Relaxed point defects in LaTa7O19 (P-6c2)

Each is one defect in a periodic cell, named by the atoms that it adds and removes. Nearby atoms may have rearranged, and its site needn't be the most stable one. Unless it was free, the lattice is the bulk crystal's, which may come from another functional.

La in place of one Ta atom (La7O114Ta41, charge -1, atomic moments summing to 0.9 μB), relaxed in r2SCAN:
162
Lattice="9.3643 5.4065 0 0 10.813 0 0 0 20.0286" pbc="T T T"
Ta 6.242 3.603 0.023
La 3.249 5.475 0.007
La 9.36 9.011 0.008
La 6.129 10.878 0
O 2.054 3.802 1.144
O 8.515 7.13 1.148
O 8.185 10.712 1.14
O 5.299 4.894 1.196
O 2.537 7.522 1.158
O 4.703 9.249 1.158
O 2.125 10.267 1.158
O 5.604 12.951 1.194
O 7.83 14.597 1.193
O 3.159 5.443 2.729
O 0.019 10.762 2.729
O 6.199 10.821 2.736
O 9.358 9.016 2.922
O 1.562 1.797 3.077
Ta 2.029 3.739 3.06
O 0.796 5.865 3.078
Ta 2.246 7.221 3.134
O 4.733 7.213 3.092
Ta 8.461 7.196 3.07
O 0.737 8.485 3.085
O 6.995 8.536 3.072
Ta 5.109 9.151 3.13
Ta 2.021 10.688 3.128
Ta 8.248 10.724 3.05
O 3.878 11.308 3.086
O 3.908 3.14 3.188
Ta 5.134 5.261 3.18
O 7.023 5.837 3.189
Ta 5.376 12.631 3.178
O 7.791 12.636 3.195
Ta 8.221 14.567 3.18
O 6.239 3.606 3.433
O 3.113 9.014 3.384
O 1.995 4.048 4.997
O 2.484 6.989 5.019
O 8.751 7.06 4.997
O 5.184 9.468 5.018
O 7.986 10.514 4.991
O 1.695 10.576 5.016
O 4.788 5.19 5.053
O 5.595 12.362 5.052
O 8.345 14.889 5.053
O 6.241 3.604 6.676
O 3.119 9.01 6.665
O 9.362 9.007 6.723
O 1.569 1.8 6.931
Ta 1.987 3.765 6.866
Ta 5.143 5.277 6.918
O 0.778 5.86 6.928
O 7.025 5.876 6.947
Ta 2.236 7.212 6.892
Ta 8.508 7.212 6.87
O 7.009 8.541 6.932
Ta 5.121 9.146 6.896
Ta 2.012 10.685 6.896
Ta 8.238 10.658 6.86
Ta 5.354 12.631 6.916
O 7.819 12.604 6.942
Ta 8.237 14.542 6.917
O 3.875 3.13 6.952
O 4.704 7.21 6.968
O 0.76 8.523 6.97
O 3.891 11.281 6.967
O 3.12 5.408 7.371
O 0.003 10.809 7.37
O 6.239 10.81 7.368
O 1.612 3.826 8.873
O 5.244 4.892 8.887
O 2.507 7.502 8.872
O 8.745 7.5 8.874
O 4.735 9.232 8.872
O 2.124 10.303 8.872
O 8.364 10.3 8.87
O 5.633 12.909 8.886
O 7.852 14.642 8.886
La 0 0.029 10.016
Ta 6.242 3.605 10.028
La 3.096 5.392 10.013
Ta 3.12 9.011 10
Ta 9.361 9.012 10.014
La 6.268 10.798 10.013
O 3.733 7.504 11.142
O 1.507 9.232 11.14
O 4.122 10.292 11.141
O 0.613 2.098 11.155
O 4.625 3.822 11.156
O 0.998 4.894 11.153
O 7.241 4.89 11.155
O 7.747 9.232 11.157
O 6.858 12.91 11.156
O 3.126 5.406 12.657
O 9.362 5.407 12.656
O 6.243 10.818 12.659
O 2.345 3.15 13.098
Ta 4.238 3.727 13.132
Ta 7.359 5.269 13.136
O 5.485 5.893 13.058
O 1.541 7.198 13.077
Ta 4.013 7.221 13.111
O 7.796 7.209 13.099
O 5.477 8.555 13.086
Ta 1.124 9.128 13.109
Ta 4.225 10.672 13.112
O 2.347 11.296 13.076
O 8.593 11.286 13.096
O 4.657 12.615 13.061
Ta 7.128 12.619 13.131
O 8.592 13.951 13.06
Ta 0.855 1.803 13.164
Ta 1.131 5.245 13.157
Ta 7.374 9.162 13.168
O 0.001 3.609 13.307
O 6.241 3.607 13.364
O 3.121 9.012 13.352
O 0.613 1.653 15.032
O 4.173 4.059 15.012
O 1.387 5.114 15.028
O 7.676 5.166 15.008
O 3.762 6.954 14.975
O 1.02 9.476 14.975
O 7.368 9.455 15.037
O 4.578 10.599 14.976
O 6.879 12.403 15.01
O 6.237 3.608 16.643
O 3.116 9.014 16.595
O 1.576 7.216 16.842
Ta 3.98 7.224 16.847
O 5.436 8.561 16.836
Ta 1.131 9.14 16.847
Ta 4.237 10.654 16.849
O 2.36 11.269 16.839
Ta 4.244 3.721 16.899
Ta 7.358 5.252 16.893
O 5.502 5.926 16.941
O 4.628 12.614 16.942
Ta 7.12 12.624 16.899
O 8.604 13.924 16.936
Ta 0.905 1.78 16.972
O 2.345 3.165 16.95
Ta 1.123 5.285 16.955
O 7.79 7.188 16.953
Ta 7.323 9.119 16.977
O 8.594 11.3 16.958
O 9.354 9.01 17.087
O 3.176 5.418 17.303
O 6.214 10.847 17.293
O 9.353 16.17 17.297
O 3.761 7.547 18.834
O 1.533 9.184 18.831
O 4.072 10.297 18.833
O 0.856 1.734 18.883
O 4.658 3.839 18.869
O 7.24 4.853 18.868
O 1.206 5.266 18.878
O 7.309 9.186 18.887
O 6.829 12.928 18.869
Ta 3.122 9.012 20.005
La 0.004 10.671 20.017

Ta in place of one O atom (La6O113Ta43, charge +1), loosely relaxed in r2SCAN:
162
Lattice="9.3643 5.4065 0 0 10.813 0 0 0 20.0286" pbc="T T T"
O 1.626 3.791 1.071
O 5.277 4.909 1.148
O 2.522 7.502 1.138
O 8.718 7.51 1.072
O 4.725 9.24 1.137
O 2.119 10.28 1.139
O 8.388 10.324 1.076
O 5.603 12.924 1.148
O 7.857 14.604 1.147
O 3.185 5.454 2.64
O 0.019 10.731 2.639
O 6.167 10.833 2.637
O 1.4 1.841 3.005
Ta 1.963 3.805 2.983
O 0.823 5.682 3.01
Ta 8.571 7.214 2.985
O 7.146 8.677 3.011
Ta 8.202 10.607 2.99
O 3.835 3.12 3.124
Ta 5.196 5.309 3.127
O 7.058 5.909 3.134
Ta 2.231 7.2 3.116
O 4.831 7.247 3.074
O 0.728 8.402 3.071
Ta 5.119 9.155 3.116
Ta 2.007 10.678 3.116
O 3.813 11.345 3.077
O 7.834 12.566 3.138
Ta 5.312 12.658 3.128
Ta 8.233 14.491 3.129
O 6.241 3.604 3.345
O 3.117 8.999 3.333
Ta 0.007 3.605 4.874
O 2.021 4.015 5.01
O 4.829 5.19 5.006
O 2.464 6.944 4.988
O 8.708 7.07 5.017
O 5.235 9.476 4.989
O 8.006 10.543 5.026
O 1.662 10.605 4.988
O 5.582 12.39 5.009
O 8.328 14.857 5.008
O 3.12 9.012 6.597
O 6.24 14.414 6.664
O 1.555 1.795 6.909
Ta 5.124 5.267 6.89
O 0.794 5.863 6.918
Ta 2.263 7.226 6.88
O 4.689 7.216 6.929
O 0.775 8.542 6.935
O 6.999 8.546 6.926
Ta 5.101 9.164 6.884
Ta 2.001 10.661 6.883
O 3.888 11.268 6.933
Ta 5.361 12.621 6.888
Ta 8.237 14.572 6.89
O 3.882 3.116 6.969
Ta 2.021 3.734 6.997
O 7.009 5.869 6.959
Ta 8.452 7.2 7.003
O 9.355 9.016 7.038
Ta 8.251 10.728 7.01
O 7.836 12.629 6.968
O 3.13 5.413 7.365
O 6.231 10.819 7.369
O 9.363 16.211 7.373
O 5.246 4.895 8.872
O 2.518 7.508 8.854
O 4.722 9.239 8.855
O 2.123 10.289 8.854
O 5.63 12.911 8.87
O 7.853 14.642 8.873
O 1.683 3.787 8.959
O 8.677 7.461 8.962
O 8.366 10.39 8.963
Ta 6.241 3.605 10.014
La 3.143 5.418 10.046
Ta 3.118 9.012 10.012
La 6.219 10.827 10.048
La 9.362 16.196 10.048
Ta 0 3.604 10.061
O 0.629 2.11 11.168
O 4.635 3.826 11.163
O 0.982 4.897 11.168
O 7.24 4.881 11.164
O 3.736 7.515 11.158
O 1.513 9.222 11.157
O 7.75 9.213 11.166
O 4.109 10.292 11.157
O 6.849 12.916 11.164
O 0.002 0.003 12.657
O 3.12 5.409 12.656
O 6.243 10.812 12.656
Ta 0.886 1.81 13.142
O 2.351 3.144 13.092
Ta 4.249 3.735 13.143
Ta 1.11 5.265 13.142
Ta 7.358 5.257 13.144
O 5.474 5.883 13.082
O 1.543 7.207 13.087
Ta 3.999 7.215 13.14
O 7.785 7.204 13.089
O 5.469 8.55 13.088
Ta 1.125 9.14 13.14
Ta 7.366 9.132 13.14
Ta 4.237 10.665 13.142
O 2.356 11.292 13.085
O 8.596 11.294 13.088
O 4.668 12.612 13.084
Ta 7.118 12.623 13.143
O 8.59 13.959 13.086
O 0 3.607 13.38
O 6.243 3.607 13.383
O 3.121 9.013 13.377
O 0.631 1.558 15.014
O 4.159 4.067 15.021
O 1.459 5.179 15.014
O 7.691 5.181 15.021
O 3.76 6.968 15.015
O 1.033 9.476 15.016
O 7.277 9.484 15.013
O 4.572 10.59 15.016
O 6.88 12.378 15.021
O 0.001 3.607 16.663
O 6.244 3.607 16.665
O 3.122 9.013 16.659
Ta 0.883 1.804 16.879
O 2.348 3.145 16.943
Ta 4.249 3.732 16.896
Ta 1.119 5.264 16.877
Ta 7.358 5.26 16.895
O 1.547 7.207 16.94
Ta 3.999 7.215 16.888
O 7.788 7.208 16.945
O 5.469 8.553 16.936
Ta 1.126 9.141 16.889
Ta 7.363 9.139 16.877
Ta 4.238 10.665 16.889
O 2.355 11.29 16.94
O 8.599 11.29 16.944
Ta 7.123 12.622 16.896
O 5.478 5.888 16.955
O 4.664 12.612 16.957
O 8.594 13.955 16.952
O 0.002 0.001 17.376
O 3.124 5.409 17.375
O 6.243 10.815 17.375
O 0.629 2.091 18.866
O 4.636 3.832 18.882
O 1 4.907 18.868
O 7.246 4.881 18.883
O 3.741 7.51 18.873
O 1.511 9.225 18.874
O 7.736 9.226 18.866
O 4.112 10.297 18.875
O 6.851 12.911 18.882
Ta -0.001 3.607 19.921
La 3.162 5.43 20.002
Ta 3.121 9.008 20.019
La 0.002 10.771 20.002
La 6.205 10.831 20.002
Ta 6.245 14.417 20.026

Ta in place of one O atom (La6O113Ta43, charge +3), loosely relaxed in r2SCAN:
162
Lattice="9.3643 5.4065 0 0 10.813 0 0 0 20.0286" pbc="T T T"
O 1.637 3.774 1.114
O 5.274 4.885 1.142
O 2.506 7.548 1.15
O 8.742 7.499 1.115
O 2.134 10.317 1.149
O 4.739 9.24 1.171
O 8.404 10.282 1.166
O 5.622 12.91 1.171
O 7.858 14.586 1.163
O 3.185 5.566 2.612
O 0.062 10.77 2.631
O 6.157 10.822 2.707
Ta 2 3.972 2.98
O 0.812 5.737 2.992
Ta 8.479 7.156 2.991
O 7.167 8.658 2.996
Ta 8.211 10.627 3.036
O 3.892 3.311 3.089
Ta 5.136 5.193 3.118
O 7.087 5.737 3.088
O 4.964 7.175 3.087
Ta 2.161 7.272 3.103
O 0.702 8.465 3.064
Ta 5.196 9.027 3.099
Ta 2.032 10.65 3.125
O 3.655 11.587 3.051
Ta 5.297 12.644 3.118
Ta 8.203 14.562 3.129
O 7.864 12.537 3.197
O 3.153 9.037 3.326
O 1.219 2.022 3.377
O 6.238 14.358 3.398
Ta 0.31 3.183 4.899
O 2.099 4.174 5.014
O 4.812 5.194 5.012
O 2.423 7.002 4.972
O 5.228 9.453 4.966
O 8.356 10.156 5.017
O 1.632 10.55 4.978
O 5.552 12.348 4.992
O 8.334 14.896 5.01
O 8.47 6.987 5.088
O 1.634 1.9 6.528
O 3.058 9.077 6.578
O 6.251 14.385 6.622
O 7.858 12.599 6.841
Ta 5.049 5.185 6.892
O 0.832 5.809 6.936
O 4.558 7.217 6.885
Ta 2.29 7.259 6.879
O 9.31 8.936 6.924
Ta 5.02 9.177 6.859
Ta 1.995 10.761 6.855
O 3.878 11.327 6.942
Ta 5.38 12.625 6.874
Ta 8.27 14.578 6.889
O 3.917 3.225 6.978
Ta 2.024 3.819 7.019
O 6.922 5.789 7.048
O 6.838 8.437 7.022
O 0.732 8.497 6.95
Ta 8.288 10.757 7.013
Ta 8.218 7.166 7.089
O 0.002 0.053 7.348
O 6.259 10.797 7.255
O 3.113 5.446 7.435
O 4.692 9.285 8.824
O 2.111 10.342 8.815
O 5.67 12.882 8.835
O 7.854 14.62 8.845
O 1.659 3.731 8.921
O 5.226 4.865 8.882
O 2.493 7.547 8.85
O 8.394 10.354 8.872
O 8.652 7.462 8.961
Ta 3.101 9.039 10.007
La 6.205 10.815 10.049
Ta 6.237 14.409 10.023
Ta 0.014 3.58 10.112
La 3.152 5.443 10.066
La 9.358 16.172 10.054
O 0.992 4.898 11.145
O 7.238 4.867 11.149
O 3.736 7.538 11.141
O 1.509 9.242 11.146
O 7.754 9.233 11.139
O 4.107 10.31 11.147
O 0.642 2.095 11.154
O 4.63 3.813 11.159
O 6.84 12.901 11.154
O 3.125 5.413 12.649
O 6.246 10.814 12.649
O 9.361 5.41 12.654
O 2.345 3.147 13.092
Ta 4.245 3.723 13.143
Ta 7.35 5.265 13.141
O 5.482 5.9 13.066
O 1.545 7.208 13.076
Ta 4.004 7.225 13.133
O 7.795 7.215 13.072
O 5.471 8.565 13.08
Ta 1.124 9.143 13.144
Ta 7.372 9.147 13.147
Ta 4.24 10.664 13.143
O 2.351 11.29 13.093
O 8.596 11.28 13.08
O 4.665 12.609 13.09
Ta 7.124 12.626 13.14
O 8.594 13.954 13.077
Ta 0.881 1.8 13.163
Ta 1.119 5.267 13.152
O 0.006 3.608 13.361
O 6.243 3.609 13.376
O 3.12 9.017 13.368
O 0.633 1.561 15.024
O 4.161 4.073 15.019
O 1.452 5.187 15.019
O 7.685 5.197 15.018
O 3.774 6.98 15.011
O 1.032 9.471 15.017
O 7.286 9.47 15.017
O 4.579 10.589 15.017
O 6.893 12.375 15.019
O 0.013 3.603 16.682
O 6.253 3.612 16.671
O 3.125 9.017 16.668
Ta 0.893 1.798 16.889
Ta 4.254 3.726 16.889
Ta 1.129 5.26 16.887
Ta 7.36 5.273 16.892
Ta 4.012 7.223 16.882
O 5.475 8.571 16.945
Ta 1.127 9.134 16.888
Ta 7.379 9.154 16.883
Ta 4.251 10.662 16.885
O 2.365 11.295 16.95
O 4.676 12.611 16.949
Ta 7.128 12.623 16.89
O 2.351 3.15 16.955
O 5.49 5.904 16.959
O 1.552 7.203 16.952
O 7.799 7.218 16.968
O 8.599 11.27 16.956
O 8.603 13.943 16.957
O 3.135 5.414 17.382
O 0.005 10.81 17.382
O 6.252 10.816 17.388
O 0.635 2.084 18.891
O 4.638 3.826 18.882
O 1.011 4.9 18.897
O 7.248 4.876 18.89
O 3.753 7.527 18.883
O 1.522 9.229 18.882
O 7.755 9.238 18.9
O 4.131 10.312 18.894
O 6.854 12.901 18.889
Ta 0.01 3.592 19.924
La 3.181 5.456 19.976
Ta 3.129 9.03 20.006
La 0.006 10.75 19.989
La 6.221 10.831 20.006
Ta 6.249 14.41 20.003

Ta in place of one O atom (La6O113Ta43, charge +5), loosely relaxed in r2SCAN:
162
Lattice="9.3643 5.4065 0 0 10.813 0 0 0 20.0286" pbc="T T T"
La 3.112 5.409 0.026
Ta 3.101 8.991 0.034
Ta 9.359 9.013 0.038
La 6.244 10.797 0.013
Ta 6.26 14.403 0.034
O 1.596 3.828 1.145
O 2.489 7.498 1.135
O 8.735 7.504 1.13
O 2.113 10.287 1.127
O 8.364 10.317 1.132
O 5.633 12.89 1.148
O 7.865 14.618 1.125
O 5.255 4.867 1.154
O 4.726 9.206 1.154
O 3.109 5.392 2.648
O 9.358 5.409 2.606
O 6.241 10.79 2.682
O 6.934 8.366 3.033
O 3.81 11.362 3.037
O 7.93 12.643 3.038
O 1.507 1.815 3.102
O 3.881 3.197 3.103
Ta 1.93 3.768 3.145
Ta 5.107 5.18 3.147
O 7.036 5.773 3.09
O 0.828 5.858 3.078
Ta 2.307 7.242 3.126
O 4.615 7.152 3.086
Ta 8.488 7.194 3.113
O 0.809 8.596 3.085
Ta 5.159 9.066 3.109
Ta 1.98 10.658 3.115
Ta 8.297 10.771 3.076
Ta 5.278 12.601 3.104
Ta 8.232 14.591 3.105
O 9.298 9.027 3.349
O 3.154 9.035 3.369
O 6.242 14.353 3.375
O 2.073 4.066 5.029
O 2.459 6.973 5.02
O 8.673 6.991 5.031
O 5.227 9.396 5.027
O 1.666 10.572 5.005
O 7.896 10.583 4.96
O 5.566 12.341 4.991
O 8.3 14.888 5.004
O 4.841 5.228 5.063
O 0.046 3.632 6.724
O 6.15 3.621 6.73
O 3.109 8.925 6.738
Ta 2.081 7.178 6.837
Ta 8.177 10.622 6.789
Ta 5.396 12.576 6.844
Ta 8.144 14.595 6.834
O 1.479 1.741 6.942
Ta 2.073 3.647 6.875
Ta 5.159 5.382 6.913
O 0.627 5.978 6.911
Ta 8.568 7.235 6.88
O 0.73 8.619 6.923
Ta 5.091 9.193 6.877
Ta 1.971 10.582 6.862
O 3.915 11.153 6.924
O 7.684 12.62 6.886
O 3.821 2.943 6.961
O 7.081 5.829 7.003
O 7.094 8.632 6.988
O 4.873 7.257 7.069
O 3.112 5.427 7.346
O 6.237 10.792 7.429
O 9.331 16.198 7.416
O 1.684 3.842 8.864
O 2.378 7.513 8.889
O 2.072 10.338 8.894
O 8.434 10.398 8.9
O 5.565 12.838 8.905
O 7.819 14.52 8.903
O 5.204 4.868 8.963
O 8.795 7.511 8.987
O 4.698 9.278 9.009
Ta 0.004 3.718 9.882
Ta 3.018 8.963 9.908
Ta 6.246 14.34 9.933
La 3.113 5.464 9.972
La 6.297 10.783 9.976
La 9.287 16.157 9.956
O 1.224 1.893 11.05
O 4.251 3.405 11.109
O 3.888 10.847 11.125
O 1.056 4.802 11.179
O 7.163 4.818 11.172
O 3.713 7.597 11.165
O 7.851 9.187 11.163
O 1.508 9.29 11.185
O 6.771 12.884 11.196
Ta 3.094 12.572 11.486
O 3.139 5.417 12.643
O 6.284 10.781 12.638
O 0.062 10.827 12.686
O 2.397 3.052 13.022
O 7.853 7.173 13.043
O 4.519 12.565 13.049
Ta 7.371 5.199 13.134
Ta 1.127 5.292 13.138
O 5.426 5.818 13.082
O 1.62 7.219 13.066
Ta 3.934 7.248 13.15
O 5.431 8.586 13.059
Ta 1.092 9.109 13.144
Ta 7.381 9.098 13.131
O 8.665 11.359 13.053
Ta 7.176 12.601 13.138
O 8.559 13.996 13.065
Ta 0.745 1.819 13.258
O 0.016 3.609 13.345
Ta 4.302 3.899 13.278
O 3.099 9.143 13.29
Ta 4.414 10.561 13.294
O 6.208 14.377 13.359
O 0.901 1.458 15.007
O 1.469 5.159 14.97
O 7.685 5.169 14.978
O 3.772 7.06 15.001
O 1.078 9.442 15.002
O 7.273 9.435 14.96
O 6.836 12.348 14.969
O 4.078 4.069 15.053
O 4.521 10.644 15.09
O 0.011 3.576 16.531
O 6.225 3.596 16.596
O 3.13 9.026 16.697
Ta 1.124 5.203 16.906
Ta 7.399 5.205 16.911
O 5.483 5.818 16.949
O 1.421 7.155 16.908
Ta 4.094 7.241 16.938
O 7.9 7.174 16.919
O 5.579 8.444 16.939
Ta 1.098 9.028 16.914
Ta 7.407 9.165 16.913
O 8.528 11.194 16.91
Ta 7.051 12.589 16.903
O 8.531 13.95 16.913
Ta 0.836 1.826 16.997
O 2.324 3.219 16.981
Ta 4.259 3.781 17.009
Ta 4.141 10.74 17.037
O 4.7 12.649 16.98
O 2.386 11.428 17.056
O 0.041 10.769 17.349
O 3.122 5.46 17.365
O 6.196 10.781 17.367
O 0.638 2.098 18.896
O 4.62 3.829 18.909
O 0.978 4.866 18.852
O 7.241 4.854 18.856
O 3.754 7.517 18.868
O 1.51 9.191 18.858
O 7.774 9.209 18.853
O 4.11 10.313 18.928
O 6.829 12.905 18.856
La 0.001 10.794 20.022

Ta in place of one O atom (La6O113Ta43, charge +7), loosely relaxed in r2SCAN:
162
Lattice="9.3643 5.4065 0 0 10.813 0 0 0 20.0286" pbc="T T T"
O 8.209 10.051 0.773
O 1.644 3.763 1.016
O 5.465 5.496 1.02
O 8.067 7.267 1
O 5.182 8.788 0.97
O 2.239 10.258 1.141
O 5.606 13.041 1.119
O 2.604 7.527 1.15
O 7.825 14.709 1.169
Ta 6.236 7.221 1.467
O 3.14 5.394 2.605
O 0.042 10.787 2.633
O 6.22 10.808 2.55
O 0.765 5.756 2.931
O 1.568 1.809 3.021
O 6.961 6.002 3.039
O 4.804 7.217 3.005
O 0.728 8.419 3.018
O 6.977 8.531 2.985
O 7.746 12.567 2.991
O 3.946 3.223 3.065
Ta 1.978 3.788 3.12
Ta 2.197 7.183 3.098
O 9.336 8.943 3.076
Ta 8.206 10.594 3.08
Ta 2.062 10.693 3.109
O 3.97 11.244 3.059
Ta 5.45 12.658 3.128
Ta 8.282 14.477 3.104
Ta 8.656 7.129 3.241
O 6.266 3.657 3.327
Ta 5.023 5.143 3.306
O 3.136 8.988 3.307
Ta 5.045 9.315 3.272
O 2.025 4.03 4.933
O 2.481 6.957 4.933
O 7.985 10.546 4.878
O 1.709 10.582 4.941
O 8.312 14.883 4.944
O 8.727 6.963 5.015
O 5.295 9.508 5.028
O 5.614 12.399 4.965
O 4.746 5.235 5.065
O 0.005 3.606 6.582
O 6.217 3.634 6.621
O 3.143 9.002 6.568
O 7.857 12.602 6.845
O 1.523 1.781 6.919
O 3.817 3.05 6.894
Ta 1.992 3.733 6.9
O 0.79 5.862 6.883
O 7.024 5.949 6.928
Ta 2.258 7.212 6.875
O 0.795 8.562 6.887
O 7.032 8.603 6.941
Ta 1.99 10.638 6.881
Ta 8.261 10.66 6.908
O 3.908 11.23 6.924
Ta 5.328 12.644 6.891
Ta 8.237 14.522 6.863
Ta 5.201 5.339 7.009
O 4.713 7.241 6.953
Ta 8.513 7.254 6.982
Ta 5.099 9.183 6.993
O 3.14 5.393 7.331
O 6.251 10.848 7.347
O 9.346 16.205 7.328
O 1.602 3.811 8.833
O 2.528 7.526 8.819
O 2.124 10.28 8.833
O 8.4 10.317 8.823
O 5.623 12.943 8.828
O 7.834 14.634 8.815
O 5.259 4.937 8.89
O 8.745 7.51 8.878
O 4.741 9.242 8.891
Ta 0.034 3.623 10.021
La 3.115 5.426 10.01
Ta 3.098 9.025 10.034
La 6.219 10.858 10.005
Ta 6.26 14.407 10.028
La 9.362 16.214 10.008
O 4.634 3.825 11.142
O 0.975 4.919 11.126
O 7.258 4.872 11.14
O 3.705 7.513 11.143
O 7.707 9.215 11.069
O 0.623 2.122 11.156
O 1.489 9.228 11.152
O 4.084 10.309 11.17
O 6.849 12.92 11.151
O 3.095 5.42 12.645
O 6.217 10.799 12.648
O 0.018 0.013 12.675
O 7.757 7.184 13.031
Ta 7.343 9.089 12.977
O 8.586 11.316 13.04
Ta 0.879 1.829 13.134
O 2.322 3.199 13.077
Ta 4.252 3.759 13.105
Ta 1.094 5.241 13.112
Ta 7.357 5.232 13.11
O 5.44 5.831 13.063
O 1.518 7.192 13.113
Ta 3.994 7.218 13.103
O 5.473 8.511 13.08
Ta 1.099 9.097 13.101
O 2.373 11.379 13.149
O 4.68 12.632 13.075
Ta 7.096 12.603 13.127
O 8.562 13.974 13.084
Ta 4.207 10.699 13.151
O 9.322 9.018 13.271
O 6.237 3.601 13.414
O 3.108 9.029 13.372
O 7.368 9.459 14.931
O 4.091 4.013 15.041
O 1.304 5.08 15.042
O 7.709 5.222 15
O 3.746 6.96 14.987
O 1.045 9.536 14.988
O 6.85 12.354 15.026
O 0.613 1.825 15.097
O 4.563 10.651 15.074
O 3.167 9.077 16.711
Ta 7.23 9.072 16.671
O 6.23 14.393 16.679
Ta 7.372 5.209 16.841
Ta 3.925 7.207 16.832
Ta 1.176 9.253 16.809
O 8.757 11.54 16.811
Ta 7.233 12.639 16.83
Ta 4.255 3.822 16.877
Ta 1.134 5.324 16.872
O 5.435 5.805 16.912
O 7.865 7.224 16.899
O 1.684 7.255 16.874
O 5.497 8.438 16.917
Ta 4.181 10.806 16.912
O 8.583 14.099 16.899
Ta 0.763 1.891 16.954
O 2.17 3.281 17.032
O 2.26 11.298 16.978
O 4.534 12.671 17.076
O 0.008 0.035 17.407
O 3.119 5.426 17.398
O 6.366 10.779 17.445
O 9.104 9.201 17.479
O 7.277 4.964 18.874
O 3.805 7.489 18.867
O 1.508 9.135 18.887
O 4.14 10.311 18.937
O 6.953 12.977 18.878
O 4.662 3.886 18.966
O 1.041 5.27 18.996
O 0.586 2.046 19.067
Ta 0.247 3.794 19.825
Ta 3.069 8.962 19.91
Ta 6.329 14.442 19.908
La 3.194 5.472 19.993
La 0.056 10.747 20
La 6.115 11.015 20.015

Ta in place of one O atom (La6O113Ta43, charge -1), loosely relaxed in r2SCAN:
162
Lattice="9.3643 5.4065 0 0 10.813 0 0 0 20.0286" pbc="T T T"
Ta 6.24 14.411 0.002
O 1.629 3.794 1.046
O 8.709 7.511 1.046
O 5.281 4.918 1.131
O 2.504 7.501 1.113
O 4.74 9.221 1.095
O 2.136 10.301 1.105
O 8.388 10.322 1.05
O 5.583 12.92 1.107
O 7.864 14.585 1.117
O 3.182 5.438 2.64
O 0.007 10.728 2.627
O 6.177 10.838 2.607
O 1.388 1.825 3.004
Ta 1.923 3.787 3
O 0.816 5.67 3.01
Ta 8.595 7.244 2.994
O 4.816 7.261 3.049
O 7.151 8.689 3.02
Ta 8.216 10.567 3.005
O 3.793 3.06 3.083
Ta 5.209 5.344 3.116
O 7.057 5.928 3.099
Ta 2.231 7.18 3.11
O 0.736 8.414 3.058
Ta 5.105 9.193 3.106
Ta 1.983 10.632 3.105
O 3.829 11.279 3.068
O 7.839 12.557 3.106
Ta 5.287 12.652 3.115
Ta 8.217 14.473 3.117
O 6.223 3.606 3.322
O 3.112 8.981 3.32
Ta 0.014 3.604 4.96
O 2.039 4.004 5.024
O 4.845 5.209 4.999
O 2.428 6.958 4.991
O 8.679 7.078 5.019
O 5.265 9.444 4.991
O 1.701 10.637 4.991
O 8.032 10.571 5.035
O 5.525 12.387 4.999
O 8.338 14.818 4.999
O 3.118 9.001 6.626
O 6.224 3.61 6.674
O 1.539 1.782 6.929
Ta 5.126 5.295 6.884
O 0.778 5.887 6.947
O 7.018 5.858 6.949
Ta 2.25 7.223 6.884
O 4.7 7.226 6.937
O 0.774 8.569 6.936
O 7.013 8.565 6.944
Ta 5.091 9.195 6.879
Ta 1.984 10.632 6.888
O 3.904 11.234 6.931
Ta 5.372 12.613 6.883
Ta 8.213 14.591 6.886
O 3.878 3.081 6.98
Ta 2.037 3.714 7.006
Ta 8.462 7.219 7.012
Ta 8.248 10.727 7.021
O 7.81 12.639 6.958
O 0.006 3.62 7.116
O 3.13 5.414 7.364
O 6.232 10.822 7.401
O 9.356 16.212 7.393
O 5.249 4.905 8.879
O 2.505 7.513 8.88
O 4.741 9.224 8.893
O 2.144 10.314 8.886
O 5.614 12.91 8.901
O 7.86 14.626 8.894
O 1.705 3.782 8.994
O 8.649 7.46 9.002
O 8.372 10.413 9.003
Ta 0.001 3.609 10.041
Ta 6.236 3.602 9.999
Ta 3.128 9.013 10.001
La 3.139 5.424 10.05
La 0.001 10.788 10.05
La 6.216 10.826 10.056
O 0.631 2.112 11.18
O 4.631 3.832 11.173
O 0.986 4.9 11.183
O 7.24 4.883 11.172
O 3.745 7.513 11.173
O 1.514 9.224 11.17
O 7.756 9.217 11.185
O 4.112 10.297 11.18
O 6.851 12.92 11.18
O 0.005 0.006 12.66
O 3.121 5.412 12.664
O 6.246 10.814 12.67
Ta 0.883 1.817 13.138
O 2.355 3.143 13.099
Ta 4.252 3.74 13.14
Ta 1.11 5.271 13.139
Ta 7.362 5.251 13.14
O 5.476 5.881 13.09
O 1.545 7.213 13.095
Ta 4.002 7.217 13.14
O 7.791 7.201 13.097
O 5.479 8.54 13.098
Ta 1.135 9.148 13.138
Ta 7.366 9.128 13.138
Ta 4.235 10.674 13.144
O 2.351 11.289 13.096
O 8.604 11.31 13.096
O 4.66 12.616 13.091
Ta 7.125 12.627 13.141
O 8.593 13.971 13.094
O 0.001 3.613 13.389
O 6.243 3.606 13.39
O 3.128 9.015 13.386
O 0.624 1.558 15.011
O 4.161 4.075 15.021
O 1.469 5.174 15.011
O 7.696 5.176 15.019
O 3.755 6.965 15.015
O 1.038 9.486 15.014
O 7.284 9.496 15.011
O 4.58 10.583 15.017
O 6.872 12.381 15.019
O 0.001 3.612 16.653
O 6.242 3.604 16.656
O 3.128 9.012 16.65
Ta 0.874 1.807 16.876
O 2.348 3.141 16.931
Ta 4.246 3.73 16.893
Ta 1.121 5.268 16.873
Ta 7.36 5.252 16.895
O 5.483 5.888 16.946
O 1.55 7.21 16.93
Ta 4.002 7.212 16.889
O 7.797 7.205 16.933
O 5.478 8.542 16.927
Ta 1.135 9.148 16.888
Ta 7.362 9.135 16.873
Ta 4.234 10.67 16.89
O 2.346 11.284 16.928
O 8.608 11.305 16.933
Ta 7.131 12.624 16.893
O 8.597 13.964 16.94
O 4.651 12.613 16.95
O 0.001 0.002 17.37
O 3.125 5.407 17.366
O 6.246 10.816 17.359
O 1.003 4.91 18.849
O 7.737 9.228 18.844
O 0.632 2.088 18.852
O 4.633 3.836 18.869
O 7.246 4.883 18.87
O 3.748 7.499 18.858
O 1.509 9.226 18.86
O 4.116 10.3 18.854
O 6.856 12.911 18.862
Ta 0 3.61 19.929
La 3.152 5.417 20.01
Ta 3.125 9.001 20.024
La 0 10.779 20.005
La 6.214 10.827 20.002
